Relaxed crystal structures

CaNi2Al (P63/mmc), relaxed in r2SCAN:
{"group": "P6_3/mmc", "cell": {"a": 4.109, "c": 9.847}, "sites": [["Ca", "2c", "1/3", "2/3", 0.25], ["Ni", "4f", "1/3", "2/3", 0.5345], ["Al", "2a", 0, 0, 0]]}

CaNi2Al (Pmma), relaxed in r2SCAN:
{"group": "Pmma", "cell": {"a": 5.042, "b": 3.966, "c": 6.726}, "sites": [["Ca", "2f", 0.25, 0.5, 0.6987], ["Ni", "2a", 0, 0, 0], ["Ni", "2f", 0.25, 0.5, 0.1099], ["Al", "2e", 0.25, 0, 0.3125]]}

Li4CaZn2 (Cmmm), relaxed in r2SCAN:
{"group": "Cmmm", "cell": {"a": 4.072, "b": 16.466, "c": 4.325}, "sites": [["Li", "4i", 0, 0.3235, 0], ["Li", "4j", 0, 0.1838, 0.5], ["Ca", "2a", 0, 0, 0], ["Zn", "4j", 0, 0.4238, 0.5]]}

Li4CaZn2 (R-3m), relaxed in r2SCAN:
{"group": "R-3m", "cell": {"a": 4.459, "c": 23.807}, "sites": [["Ca", "3a", 0, 0, 0], ["Zn", "6c", 0, 0, 0.1439], ["Li", "6c", 0, 0, 0.2494], ["Li", "6c", 0, 0, 0.4468]]}

Ca3Rh4Ga4 (I-43m), relaxed in r2SCAN:
{"group": "I-43m", "cell": {"a": 7.592}, "sites": [["Ca", "6b", 0, 0.5, 0.5], ["Rh", "8c", 0.131, 0.131, 0.131], ["Ga", "8c", 0.3116, 0.3116, 0.3116]]}

Ca3Rh4Ga4 (I-43m), relaxed in PBEsol:
{"group": "I-43m", "cell": {"a": 7.558}, "sites": [["Ca", "6b", 0, 0.5, 0.5], ["Rh", "8c", 0.1297, 0.1297, 0.1297], ["Ga", "8c", 0.3103, 0.3103, 0.3103]]}

CaIrGa (Pnma), relaxed in r2SCAN:
{"group": "Pnma", "cell": {"a": 7.233, "b": 4.4, "c": 7.231}, "sites": [["Ca", "4c", 0.0082, 0.25, 0.1865], ["Ir", "4c", 0.3234, 0.25, 0.9171], ["Ga", "4c", 0.1786, 0.25, 0.5968]]}

Ca3Ga2Sn2 (Immm), relaxed in r2SCAN:
{"group": "Immm", "cell": {"a": 4.338, "b": 4.659, "c": 18.908}, "sites": [["Ca", "2a", 0, 0, 0], ["Ca", "4j", 0.5, 0, 0.181], ["Ga", "4i", 0, 0, 0.4369], ["Sn", "4j", 0.5, 0, 0.355]]}

CaMg2Ga2Sn2 (Immm), relaxed in r2SCAN:
{"group": "Immm", "cell": {"a": 4.337, "b": 4.465, "c": 17.225}, "sites": [["Ca", "2a", 0, 0, 0], ["Mg", "4j", 0.5, 0, 0.1736], ["Ga", "4i", 0, 0, 0.4303], ["Sn", "4j", 0.5, 0, 0.3404]]}
